Relaxed structures from a DFT study of an adatom of Si on free-standing monolayer 2H-MoS2

They can include metastable forms and reference structures, such as a clean host or a free molecule. Learned potentials proposed many of the starting structures, and made any amorphous part.

A slab (Mo36S72Si, charge +2), relaxed in HSE06:
109
Lattice="18.902 0 0 -9.451 16.3696 0 0 0 19" pbc="T T F"
S 3.154 1.824 7.235
S 6.308 1.823 7.222
S 9.461 1.823 7.24
S 1.581 4.547 7.235
S 7.882 4.55 7.22
S 11.031 4.545 7.239
S 4.732 4.551 7.218
S -3.146 7.26 7.239
S 0.007 7.274 7.23
S 3.157 7.279 7.222
S 6.306 7.279 7.22
S 9.454 7.277 7.223
S 12.605 7.271 7.231
S -4.724 10.004 7.227
S -1.566 10.006 7.228
S 1.587 10.011 7.232
S 4.734 10.01 7.24
S 7.876 10.009 7.239
S 11.025 10.008 7.231
S -6.311 12.743 7.239
S -3.144 12.738 7.228
S 0.022 12.745 7.242
S -4.723 15.466 7.23
S -1.563 15.467 7.232
S 0.002 1.82 7.271
S 12.61 1.818 7.276
S 15.757 1.801 7.334
S -1.566 4.527 7.264
S 14.177 4.525 7.265
S 3.179 12.744 7.269
S 6.305 12.739 7.276
S 9.433 12.743 7.265
S -7.888 15.478 7.263
S 1.601 15.478 7.269
S 4.75 15.474 7.339
S 7.863 15.473 7.333
Mo 0.022 0.031 8.842
Mo 3.164 0.009 8.79
Mo 6.306 0.006 8.775
Mo 9.45 0.009 8.795
Mo 12.593 0.031 8.849
Mo -1.538 2.731 8.842
Mo 1.595 2.74 8.8
Mo 4.736 2.735 8.773
Mo 7.877 2.735 8.775
Mo 11.018 2.739 8.806
Mo 14.15 2.73 8.845
Mo -3.145 5.45 8.803
Mo 0.014 5.463 8.79
Mo 3.162 5.462 8.773
Mo 6.306 5.459 8.768
Mo 9.45 5.461 8.775
Mo 12.598 5.462 8.793
Mo -4.723 8.185 8.778
Mo -1.568 8.185 8.778
Mo 1.583 8.186 8.775
Mo 4.732 8.182 8.775
Mo 7.88 8.182 8.775
Mo 11.028 8.186 8.776
Mo -6.299 10.915 8.778
Mo -3.145 10.916 8.773
Mo 0.008 10.916 8.78
Mo 3.158 10.907 8.795
Mo 6.306 10.9 8.806
Mo 9.455 10.907 8.793
Mo -7.879 13.649 8.803
Mo -4.722 13.647 8.778
Mo -1.568 13.647 8.78
Mo 1.589 13.649 8.809
Mo 4.748 13.619 8.849
Mo 7.865 13.617 8.845
Mo 15.759 0.004 8.897
S 3.181 1.831 10.337
S 6.305 1.826 10.323
S 9.43 1.831 10.341
S 1.601 4.568 10.337
S 4.738 4.554 10.32
S 7.873 4.554 10.322
S 11.011 4.569 10.34
S -3.145 7.286 10.332
S 0.011 7.288 10.329
S 3.159 7.275 10.323
S 6.306 7.269 10.322
S 9.453 7.276 10.324
S 12.601 7.289 10.33
S -4.72 10.007 10.323
S -1.572 10.006 10.324
S 1.574 9.996 10.332
S 4.726 9.979 10.341
S 7.887 9.979 10.34
S 11.037 9.996 10.33
S -6.289 12.731 10.332
S -3.146 12.733 10.324
S -0.003 12.73 10.336
S -4.709 15.463 10.329
S -1.583 15.463 10.332
S 0.06 1.853 10.385
S 12.556 1.853 10.391
S 15.759 1.904 10.432
S -1.549 4.581 10.357
S 14.163 4.581 10.359
S 3.139 12.702 10.362
S 6.308 12.675 10.391
S 9.474 12.703 10.359
S 4.666 15.426 10.438
S 7.953 15.423 10.432
S -7.833 15.465 10.356
S 1.544 15.465 10.362
Si 15.764 0.007 11.782

A slab (Mo36S72Si, charge +1, net moment 1 μB), relaxed in HSE06:
109
Lattice="18.902 0 0 -9.451 16.3696 0 0 0 19" pbc="T T F"
S 0.008 1.816 6.87
S 3.152 1.819 6.866
S 6.301 1.82 6.858
S 9.45 1.82 6.857
S 12.599 1.819 6.865
S 15.745 1.817 6.868
S -1.575 4.541 6.861
S 1.578 4.546 6.858
S 4.727 4.546 6.855
S 7.876 4.546 6.853
S 11.025 4.546 6.854
S 14.174 4.546 6.857
S -3.151 7.274 6.852
S 0.001 7.274 6.852
S 3.151 7.274 6.852
S 6.301 7.274 6.852
S 9.45 7.274 6.852
S 12.601 7.275 6.852
S -4.727 10.006 6.853
S -1.575 10.006 6.852
S 1.577 10.006 6.853
S 4.726 10.002 6.856
S 7.876 10.001 6.858
S 11.026 10.002 6.856
S -6.304 12.738 6.863
S -3.152 12.736 6.857
S 0.002 12.736 6.857
S 3.154 12.737 6.864
S 6.297 12.725 6.862
S 9.455 12.725 6.862
S -7.875 15.47 6.876
S -4.726 15.465 6.863
S -1.575 15.463 6.858
S 1.576 15.464 6.863
S 4.724 15.469 6.875
S 7.877 15.466 6.907
Mo 0.024 0.021 8.434
Mo 3.158 0.003 8.421
Mo 6.303 0.003 8.408
Mo 9.449 0.003 8.408
Mo 12.593 0.003 8.42
Mo 15.727 0.022 8.431
Mo -1.575 2.725 8.416
Mo 1.58 2.735 8.416
Mo 4.729 2.731 8.409
Mo 7.876 2.73 8.405
Mo 11.023 2.731 8.408
Mo 14.172 2.735 8.414
Mo -3.152 5.457 8.404
Mo 0.002 5.457 8.404
Mo 3.153 5.458 8.403
Mo 6.302 5.457 8.402
Mo 9.45 5.457 8.401
Mo 12.599 5.458 8.403
Mo -4.726 8.185 8.4
Mo -1.575 8.185 8.399
Mo 1.576 8.185 8.4
Mo 4.726 8.182 8.402
Mo 7.876 8.181 8.402
Mo 11.026 8.182 8.401
Mo -6.301 10.912 8.405
Mo -3.151 10.914 8.401
Mo 0.001 10.914 8.401
Mo 3.151 10.912 8.405
Mo 6.299 10.905 8.41
Mo 9.453 10.905 8.41
Mo -4.725 13.644 8.409
Mo -1.575 13.643 8.405
Mo 1.575 13.644 8.409
Mo 4.728 13.643 8.418
Mo 7.877 13.604 8.412
Mo 11.023 13.643 8.418
S -3.15 7.278 9.948
S 0 7.278 9.949
S 3.15 7.277 9.95
S 12.601 7.276 9.949
S -4.724 10.002 9.949
S -1.575 10.003 9.948
S 1.574 10.002 9.95
S 7.873 15.434 9.944
S 0.009 1.844 9.972
S 3.161 1.828 9.963
S 6.305 1.823 9.956
S 9.447 1.823 9.956
S 12.591 1.828 9.962
S 15.742 1.843 9.971
S 7.876 4.549 9.951
S -1.575 4.554 9.954
S 1.58 4.559 9.956
S 4.729 4.552 9.953
S 11.023 4.552 9.952
S 14.172 4.559 9.955
S 6.301 7.273 9.951
S 9.451 7.273 9.95
S 4.721 9.995 9.953
S 7.876 9.991 9.956
S 11.03 9.995 9.953
S -6.297 12.728 9.957
S -3.148 12.73 9.953
S -0.002 12.73 9.953
S 3.147 12.728 9.957
S 6.294 12.714 9.964
S 9.458 12.713 9.964
S -7.853 15.457 9.976
S -4.714 15.46 9.961
S -1.575 15.461 9.955
S 1.564 15.46 9.961
S 4.703 15.458 9.975
Si 7.877 15.405 12.148

A slab (Mo36S72Si, charge +1, net moment 1 μB), relaxed in HSE06:
109
Lattice="18.902 0 0 -9.451 16.3696 0 0 0 19" pbc="T T F"
S 3.149 1.821 7.124
S 6.302 1.819 7.101
S 9.453 1.817 7.093
S 12.605 1.817 7.101
S 15.753 1.818 7.117
S -1.571 4.537 7.12
S 1.585 4.529 7.128
S 4.728 4.544 7.109
S 7.878 4.546 7.095
S 11.028 4.546 7.092
S 14.18 4.545 7.101
S -3.145 7.271 7.099
S 0.008 7.26 7.111
S 3.157 7.268 7.108
S 6.305 7.273 7.102
S 9.453 7.275 7.096
S 12.604 7.274 7.093
S -4.722 10.002 7.095
S -1.567 9.997 7.098
S 1.585 9.998 7.104
S 4.735 10.002 7.108
S 7.88 10.003 7.109
S 11.027 10.003 7.102
S -6.304 12.732 7.107
S -3.148 12.73 7.097
S 0.009 12.728 7.098
S 3.168 12.732 7.111
S 6.322 12.733 7.128
S 9.449 12.732 7.124
S -7.886 15.466 7.137
S -4.727 15.463 7.107
S -1.572 15.458 7.095
S 1.582 15.457 7.099
S 4.737 15.462 7.12
S 0.006 1.807 7.17
S 7.889 15.461 7.17
Mo 6.308 -0.001 8.648
Mo 9.454 -0.001 8.643
Mo 7.881 2.727 8.644
Mo 11.026 2.729 8.643
Mo 9.454 5.455 8.642
Mo 12.601 5.457 8.643
Mo -4.723 8.183 8.643
Mo -1.571 8.18 8.649
Mo 11.03 8.181 8.644
Mo -6.296 10.907 8.649
Mo -3.145 10.909 8.643
Mo 0.007 10.909 8.646
Mo -1.569 13.639 8.643
Mo 1.582 13.64 8.649
Mo 3.162 0 8.67
Mo 12.599 0.001 8.654
Mo 15.739 0.024 8.681
Mo 1.602 2.726 8.693
Mo 4.737 2.727 8.662
Mo 14.17 2.732 8.658
Mo 17.3 2.727 8.681
Mo 0.006 5.447 8.669
Mo -3.152 5.458 8.654
Mo 3.16 5.455 8.664
Mo 6.308 5.455 8.65
Mo 1.582 8.18 8.655
Mo 4.733 8.181 8.654
Mo 7.881 8.18 8.651
Mo 3.158 10.909 8.655
Mo 6.306 10.905 8.664
Mo 9.458 10.903 8.662
Mo -7.87 13.632 8.671
Mo -4.72 13.638 8.65
Mo 4.737 13.641 8.669
Mo 7.892 13.619 8.694
Mo -9.433 16.359 8.717
S 3.187 1.817 10.226
S 6.319 1.815 10.199
S 9.454 1.818 10.191
S 12.588 1.823 10.2
S 15.722 1.836 10.231
S 4.743 4.549 10.207
S 7.885 4.545 10.194
S 11.026 4.547 10.191
S -1.588 4.563 10.214
S 1.593 4.563 10.223
S 14.166 4.556 10.2
S -3.151 7.28 10.197
S 0.003 7.277 10.204
S 3.159 7.279 10.206
S 6.309 7.27 10.2
S 9.458 7.269 10.194
S 12.604 7.274 10.191
S -4.718 9.999 10.193
S -1.571 10.002 10.193
S 1.578 10.002 10.199
S 4.727 9.994 10.206
S 7.882 9.988 10.208
S 11.038 9.989 10.2
S -6.283 12.717 10.204
S -3.141 12.727 10.193
S 0.004 12.729 10.193
S 3.151 12.728 10.204
S 6.296 12.708 10.223
S 9.472 12.701 10.227
S -7.829 15.434 10.233
S -4.704 15.453 10.204
S -1.567 15.456 10.192
S 1.57 15.459 10.197
S 4.705 15.463 10.214
S -0.018 1.853 10.265
S 7.837 15.458 10.264
Si 18.344 0.317 11.908

A slab (Mo36S72Si), relaxed in HSE06:
109
Lattice="18.902 0 0 -9.451 16.3696 0 0 0 19" pbc="T T F"
S 0.014 1.827 7.071
S 3.154 1.818 7.096
S 6.305 1.818 7.099
S 9.456 1.821 7.108
S 12.61 1.824 7.122
S -1.579 4.547 7.109
S 4.73 4.55 7.097
S 7.88 4.549 7.106
S 11.029 4.546 7.119
S 14.171 4.533 7.131
S 1.576 4.55 7.096
S -3.157 7.264 7.119
S -0.005 7.278 7.101
S 3.152 7.279 7.099
S 6.304 7.278 7.106
S 9.452 7.276 7.115
S 12.6 7.271 7.121
S -4.733 9.999 7.116
S -1.582 9.999 7.107
S 1.573 10.004 7.101
S 4.73 10.006 7.108
S 7.877 10.006 7.119
S 11.022 10.004 7.121
S -6.314 12.732 7.119
S -3.157 12.728 7.107
S -0.004 12.729 7.101
S 3.151 12.73 7.104
S 6.31 12.737 7.122
S 9.436 12.734 7.131
S -7.878 15.456 7.109
S -4.726 15.455 7.101
S -1.576 15.458 7.101
S 1.574 15.461 7.104
S 4.727 15.461 7.106
S 15.75 1.81 7.152
S 7.868 15.463 7.152
Mo 3.155 0.002 8.647
Mo 6.3 -0.001 8.648
Mo 0.011 0.055 8.643
Mo -1.522 2.71 8.643
Mo 1.576 2.728 8.644
Mo 4.728 2.73 8.643
Mo 0.004 5.46 8.647
Mo 3.154 5.458 8.643
Mo 1.574 8.184 8.648
Mo -0.003 10.911 8.65
Mo -1.578 13.639 8.65
Mo 1.57 13.638 8.649
Mo 9.448 -0.001 8.651
Mo 7.876 2.728 8.651
Mo 11.024 2.726 8.666
Mo 14.163 2.724 8.686
Mo 15.746 5.445 8.669
Mo 6.301 5.457 8.65
Mo 9.449 5.455 8.661
Mo 12.599 5.455 8.672
Mo -1.576 8.182 8.656
Mo 4.725 8.185 8.651
Mo 7.874 8.184 8.661
Mo 11.024 8.183 8.667
Mo 14.174 8.182 8.667
Mo -3.154 10.911 8.658
Mo 3.148 10.911 8.651
Mo 6.297 10.912 8.666
Mo 9.449 10.911 8.672
Mo 12.598 10.912 8.667
Mo -4.729 13.642 8.656
Mo 4.718 13.64 8.66
Mo 7.865 13.631 8.686
Mo 11.013 13.642 8.669
Mo 3.146 16.363 8.66
Mo 6.269 16.351 8.694
S 0.008 1.823 10.226
S 3.155 1.823 10.192
S 6.298 1.819 10.195
S 9.443 1.814 10.203
S 12.586 1.808 10.221
S -1.554 4.537 10.194
S 1.581 4.549 10.192
S 4.724 4.546 10.193
S 7.87 4.544 10.202
S 11.018 4.545 10.214
S 14.168 4.552 10.227
S -3.147 7.271 10.21
S 0.004 7.274 10.199
S 3.149 7.273 10.195
S 6.296 7.271 10.202
S 9.446 7.272 10.211
S 12.599 7.277 10.217
S -4.725 10.004 10.212
S -1.575 10.002 10.202
S 1.572 10.001 10.197
S 4.717 9.999 10.203
S 7.871 9.997 10.214
S 11.027 10 10.217
S -6.303 12.737 10.21
S -3.151 12.733 10.202
S -0.004 12.729 10.197
S 3.139 12.726 10.202
S 6.284 12.724 10.222
S 9.452 12.722 10.227
S 4.692 15.44 10.218
S -7.874 15.483 10.195
S -4.725 15.464 10.199
S -1.579 15.458 10.197
S 1.564 15.453 10.202
S 15.799 1.812 10.285
S 7.894 15.504 10.285
Si 16.489 0.425 11.929

A slab (Mo36S72Si, charge -1, net moment 3 μB), relaxed in HSE06:
109
Lattice="18.902 0 0 -9.451 16.3696 0 0 0 19" pbc="T T F"
S 0.003 1.827 6.863
S 3.149 1.82 6.866
S 6.301 1.817 6.864
S 9.452 1.819 6.864
S 12.601 1.819 6.866
S 15.75 1.825 6.862
S -1.576 4.546 6.869
S 1.575 4.549 6.866
S 4.726 4.548 6.864
S 7.875 4.547 6.864
S 11.026 4.546 6.864
S 14.178 4.55 6.866
S -3.15 7.275 6.867
S 0 7.276 6.868
S 3.148 7.277 6.866
S 6.3 7.274 6.864
S 9.453 7.275 6.864
S 12.602 7.276 6.866
S -4.724 10.004 6.868
S -1.576 10.004 6.868
S 1.575 10.003 6.868
S 4.724 10.003 6.866
S 7.874 10.004 6.866
S 11.028 10.001 6.867
S -6.301 12.733 6.869
S -3.15 12.73 6.867
S 0.001 12.732 6.867
S 3.15 12.733 6.869
S 6.295 12.725 6.863
S 9.457 12.726 6.863
S -7.868 15.457 6.863
S -4.723 15.46 6.867
S -1.576 15.46 6.866
S 1.573 15.458 6.866
S 4.719 15.459 6.863
S 7.875 15.461 6.889
Mo 0.024 0.014 8.408
Mo 3.153 0 8.412
Mo 6.302 0 8.411
Mo 9.45 0 8.411
Mo 15.727 0.014 8.407
Mo 1.576 2.733 8.412
Mo 4.727 2.729 8.41
Mo 7.876 2.728 8.409
Mo 11.025 2.729 8.409
Mo 14.177 2.733 8.411
Mo 17.326 2.725 8.414
Mo -3.151 5.458 8.413
Mo 0.001 5.457 8.413
Mo 3.151 5.458 8.411
Mo 6.301 5.456 8.409
Mo 9.451 5.456 8.409
Mo 12.601 5.457 8.41
Mo -4.725 8.185 8.412
Mo -1.575 8.185 8.413
Mo 1.575 8.185 8.412
Mo 4.725 8.184 8.411
Mo 7.876 8.183 8.41
Mo 11.027 8.183 8.411
Mo -6.3 10.912 8.413
Mo -3.15 10.913 8.413
Mo 0 10.913 8.413
Mo 3.15 10.912 8.413
Mo 6.297 10.91 8.412
Mo 9.453 10.91 8.412
Mo -7.877 13.642 8.413
Mo -4.724 13.641 8.413
Mo -1.575 13.641 8.412
Mo 1.574 13.641 8.413
Mo 4.728 13.644 8.414
Mo 7.875 13.613 8.408
Mo 3.147 16.368 8.411
S 0.006 1.824 9.961
S 3.152 1.822 9.956
S 6.302 1.819 9.955
S 9.452 1.82 9.955
S 12.598 1.821 9.955
S 15.747 1.821 9.961
S -1.576 4.547 9.957
S 1.577 4.549 9.957
S 4.728 4.548 9.955
S 7.875 4.547 9.954
S 11.025 4.546 9.955
S 14.176 4.55 9.957
S -3.15 7.275 9.958
S 0.001 7.276 9.958
S 3.15 7.276 9.956
S 6.301 7.273 9.955
S 9.452 7.274 9.955
S 12.6 7.276 9.956
S -4.724 10.004 9.958
S -1.576 10.004 9.958
S 1.575 10.002 9.958
S 4.725 10.001 9.957
S 7.874 10 9.956
S 11.027 10 9.957
S -6.301 12.732 9.957
S -3.15 12.731 9.958
S 0.001 12.732 9.958
S 3.15 12.733 9.957
S 6.299 12.724 9.96
S 9.453 12.726 9.96
S -7.87 15.461 9.96
S -4.722 15.461 9.957
S -1.576 15.461 9.956
S 1.572 15.46 9.957
S 4.721 15.463 9.96
S 7.874 15.461 9.962
Si 7.871 15.465 12.138

A slab (Mo36S72Si, charge -1, net moment 1 μB), relaxed in HSE06:
109
Lattice="18.902 0 0 -9.451 16.3696 0 0 0 19" pbc="T T F"
S -0.002 1.829 6.881
S 3.145 1.816 6.892
S 6.3 1.817 6.89
S 9.452 1.818 6.889
S 12.604 1.822 6.886
S 15.75 1.845 6.863
S 4.723 4.547 6.89
S 7.877 4.547 6.89
S 11.029 4.55 6.89
S -1.575 4.551 6.895
S 1.572 4.55 6.892
S 14.178 4.553 6.893
S -3.149 7.278 6.896
S -0.001 7.277 6.896
S 3.147 7.276 6.893
S 6.301 7.276 6.889
S 9.455 7.276 6.89
S 12.605 7.277 6.895
S -4.722 10.004 6.896
S -1.575 10.004 6.898
S 1.572 10.003 6.894
S 4.721 10.002 6.888
S 7.88 10.004 6.886
S 11.032 10.002 6.893
S -6.297 12.73 6.895
S -3.149 12.729 6.896
S -0.002 12.729 6.894
S 3.15 12.731 6.891
S 6.287 12.722 6.873
S 9.473 12.718 6.863
S -7.868 15.453 6.88
S -4.724 15.456 6.892
S -1.576 15.457 6.893
S 1.572 15.457 6.887
S 4.711 15.453 6.872
S 7.878 15.461 6.901
Mo 0.027 0.015 8.43
Mo 6.301 -0.001 8.438
Mo 9.451 -0.001 8.437
Mo 12.6 0 8.429
Mo 15.723 0.044 8.398
Mo 1.569 2.732 8.436
Mo 4.725 2.728 8.436
Mo 7.875 2.727 8.436
Mo 11.028 2.73 8.435
Mo 14.184 2.73 8.434
Mo 17.321 2.726 8.436
Mo -3.149 5.46 8.442
Mo 0 5.459 8.442
Mo 3.15 5.457 8.438
Mo 6.3 5.456 8.436
Mo 9.452 5.457 8.437
Mo 12.602 5.458 8.44
Mo -4.723 8.186 8.444
Mo -1.575 8.186 8.445
Mo 1.574 8.186 8.442
Mo 4.725 8.185 8.437
Mo 7.878 8.185 8.435
Mo 11.028 8.184 8.44
Mo -6.297 10.912 8.442
Mo -3.149 10.913 8.445
Mo 0 10.913 8.444
Mo 3.148 10.913 8.438
Mo 6.301 10.912 8.429
Mo 9.456 10.918 8.434
Mo -4.723 13.639 8.442
Mo -1.575 13.64 8.442
Mo 1.574 13.639 8.438
Mo 4.731 13.644 8.429
Mo 7.899 13.594 8.399
Mo 11.021 13.638 8.436
Mo -6.301 16.362 8.436
S -0.002 1.817 9.988
S 3.147 1.817 9.981
S 6.3 1.819 9.983
S 9.453 1.819 9.982
S 12.604 1.817 9.979
S 15.755 1.808 9.991
S -1.576 4.542 9.987
S 1.574 4.547 9.988
S 4.725 4.546 9.983
S 7.876 4.547 9.983
S 11.027 4.546 9.984
S 14.178 4.544 9.986
S -3.149 7.275 9.992
S 0.001 7.276 9.992
S 3.152 7.276 9.986
S 6.302 7.277 9.982
S 9.451 7.276 9.984
S 12.601 7.275 9.989
S -4.725 10.004 9.992
S -1.574 10.004 9.993
S 1.577 10.005 9.99
S 4.729 10.006 9.982
S 7.876 10.006 9.979
S 11.025 10.007 9.986
S -6.305 12.733 9.987
S -3.15 12.732 9.992
S 0.002 12.733 9.99
S 3.159 12.737 9.98
S 6.318 12.731 9.971
S 9.444 12.74 9.991
S -7.878 15.459 9.989
S -4.726 15.459 9.988
S -1.574 15.462 9.986
S 1.579 15.462 9.982
S 4.735 15.476 9.97
S 7.886 15.465 10.049
Si 7.997 15.527 12.137

A slab (Mo36S72Si, charge -2), relaxed in HSE06:
109
Lattice="18.902 0 0 -9.451 16.3696 0 0 0 19" pbc="T T F"
S 6.306 1.812 7.323
S 9.468 1.819 7.347
S 1.574 4.591 7.316
S 4.722 4.555 7.323
S 7.89 4.555 7.342
S 3.149 7.289 7.34
S 6.309 7.289 7.347
S 1.574 10.009 7.35
S 0.005 12.728 7.349
S -4.688 15.436 7.316
S -1.564 15.451 7.34
S -0.033 1.83 7.421
S 3.108 1.794 7.365
S 12.627 1.817 7.403
S -1.583 4.514 7.424
S 11.043 4.548 7.376
S 14.193 4.523 7.419
S -3.154 7.26 7.393
S -0.01 7.276 7.36
S 9.461 7.289 7.376
S 12.604 7.276 7.396
S -4.74 10.007 7.393
S -1.581 10 7.362
S 4.731 10.016 7.362
S 7.888 10.027 7.403
S 11.013 10.029 7.419
S -6.332 12.74 7.423
S -3.154 12.722 7.36
S 3.168 12.742 7.382
S -7.882 15.425 7.421
S 1.589 15.458 7.362
S 15.758 1.77 7.487
S 6.33 12.761 7.454
S 9.412 12.761 7.487
S 4.765 15.47 7.453
S 7.903 15.476 7.618
Mo 4.729 2.73 8.855
Mo 7.877 2.726 8.879
Mo 11.022 2.726 8.92
Mo 1.534 2.842 8.883
Mo 0.033 5.471 8.917
Mo 3.148 5.468 8.882
Mo 6.3 5.458 8.879
Mo 9.454 5.458 8.908
Mo 12.605 5.453 8.941
Mo -4.722 8.186 8.938
Mo -1.57 8.192 8.919
Mo 1.572 8.191 8.895
Mo 4.723 8.186 8.894
Mo 7.872 8.182 8.92
Mo 11.025 8.189 8.941
Mo -3.141 10.913 8.919
Mo 0 10.913 8.9
Mo 3.143 10.906 8.91
Mo 6.283 10.894 8.943
Mo -1.571 13.635 8.895
Mo 1.566 13.638 8.909
Mo -4.696 13.661 8.916
Mo -6.222 16.277 8.883
Mo -3.141 16.361 8.882
Mo 0 16.366 8.893
Mo 3.126 16.363 8.942
Mo 0.108 0.061 8.979
Mo 14.169 2.721 8.988
Mo 17.316 2.708 9.016
Mo -3.147 5.456 8.957
Mo -6.298 10.915 8.957
Mo 9.442 10.91 8.988
Mo 4.707 13.63 8.976
Mo 11.004 13.641 9.016
Mo 7.839 13.615 9.096
Mo 6.26 16.35 9.096
S 3.151 1.819 10.37
S 6.291 1.824 10.414
S 9.429 1.815 10.443
S 4.726 4.535 10.414
S 7.864 4.54 10.431
S 3.151 7.275 10.437
S 6.287 7.258 10.443
S 1.566 9.998 10.45
S -0.009 12.727 10.449
S -1.575 15.46 10.437
S 12.561 1.812 10.499
S 11.011 4.544 10.468
S -1.553 4.587 10.504
S 1.6 4.597 10.484
S 14.171 4.56 10.507
S -3.137 7.289 10.484
S 0.014 7.287 10.459
S 9.441 7.263 10.468
S 12.603 7.276 10.483
S -4.707 10.007 10.484
S -1.563 10.01 10.461
S 4.698 9.976 10.464
S 7.85 9.972 10.499
S 11.036 9.992 10.507
S 6.225 12.645 10.545
S -6.254 12.731 10.504
S -3.133 12.737 10.458
S 3.109 12.708 10.477
S 1.537 15.45 10.464
S 4.612 15.437 10.545
S -4.67 15.456 10.483
S 15.728 1.844 10.586
S 0.022 1.873 10.592
S 9.462 12.699 10.586
S -7.816 15.451 10.591
S 7.374 15.171 10.998
Si 9.153 16.197 11.684

A slab (Mo36S72Si, charge +2), relaxed in rev-vdW-DF2:
109
Lattice="19.0201 0 0 -9.5101 16.4719 0 0 0 19" pbc="T T F"
S 3.168 1.829 7.248
S 6.337 1.833 7.217
S 9.51 1.831 7.202
S 12.682 1.833 7.217
S 15.851 1.829 7.248
S -1.59 4.553 7.242
S 1.589 4.553 7.242
S 4.756 4.571 7.217
S 7.925 4.575 7.199
S 11.094 4.575 7.199
S 14.263 4.571 7.217
S -3.172 7.314 7.21
S 0 7.302 7.219
S 3.171 7.314 7.21
S 6.341 7.319 7.202
S 9.51 7.319 7.199
S 12.678 7.319 7.202
S -4.762 10.067 7.21
S -1.589 10.064 7.208
S 1.588 10.064 7.208
S 4.761 10.067 7.21
S 7.929 10.066 7.217
S 11.091 10.066 7.217
S -6.362 12.817 7.242
S -3.186 12.82 7.22
S 0 12.815 7.208
S 3.185 12.82 7.22
S 6.361 12.817 7.242
S 9.509 12.812 7.248
S -4.772 15.571 7.242
S -1.59 15.561 7.211
S 1.589 15.561 7.21
S 4.771 15.571 7.242
S 0 1.81 7.307
S -7.943 15.566 7.307
S 7.942 15.566 7.307
Mo 3.185 0.028 8.838
Mo 6.347 0.007 8.792
Mo 9.51 0.004 8.776
Mo 12.672 0.007 8.792
Mo 15.834 0.028 8.838
Mo 1.617 2.744 8.838
Mo 7.93 2.749 8.775
Mo 11.09 2.75 8.775
Mo 17.402 2.744 8.838
Mo 4.769 2.753 8.802
Mo 14.25 2.753 8.802
Mo 0 5.479 8.803
Mo 3.18 5.493 8.792
Mo 6.346 5.492 8.775
Mo 9.51 5.49 8.768
Mo 12.673 5.492 8.775
Mo 15.84 5.493 8.792
Mo -1.588 8.232 8.779
Mo 1.587 8.232 8.779
Mo 4.759 8.233 8.776
Mo 7.926 8.228 8.775
Mo 11.093 8.228 8.775
Mo 14.261 8.233 8.776
Mo -3.175 10.98 8.779
Mo 0 10.98 8.774
Mo 3.174 10.98 8.779
Mo 6.342 10.971 8.792
Mo 9.51 10.964 8.802
Mo 12.677 10.971 8.792
Mo -4.765 13.731 8.803
Mo -1.587 13.73 8.779
Mo 1.586 13.73 8.779
Mo 4.764 13.731 8.803
Mo 7.941 13.698 8.839
Mo 11.077 13.698 8.838
Mo 0 -0.001 8.889
S 9.51 1.834 10.344
S 7.932 4.579 10.342
S 11.087 4.579 10.342
S 6.344 7.318 10.344
S 9.51 7.311 10.342
S 12.676 7.318 10.344
S -1.585 10.066 10.344
S 1.584 10.066 10.344
S 0 12.81 10.344
S 6.365 1.839 10.359
S 12.654 1.839 10.359
S 0 1.915 10.442
S 3.22 1.859 10.406
S 15.799 1.859 10.406
S -1.606 4.604 10.377
S 1.605 4.604 10.377
S 4.776 4.592 10.359
S 14.244 4.592 10.359
S -3.177 7.329 10.351
S 0 7.326 10.353
S 3.176 7.329 10.351
S 7.92 10.038 10.359
S 11.099 10.038 10.359
S -4.751 10.055 10.351
S 4.75 10.055 10.351
S -6.326 12.779 10.377
S -3.165 12.808 10.353
S 3.164 12.808 10.353
S 6.325 12.779 10.377
S 9.509 12.752 10.406
S -7.851 15.513 10.441
S 7.85 15.513 10.441
S -4.72 15.559 10.377
S -1.574 15.557 10.351
S 1.573 15.557 10.351
S 4.719 15.559 10.377
Si 0.001 -0.001 11.801
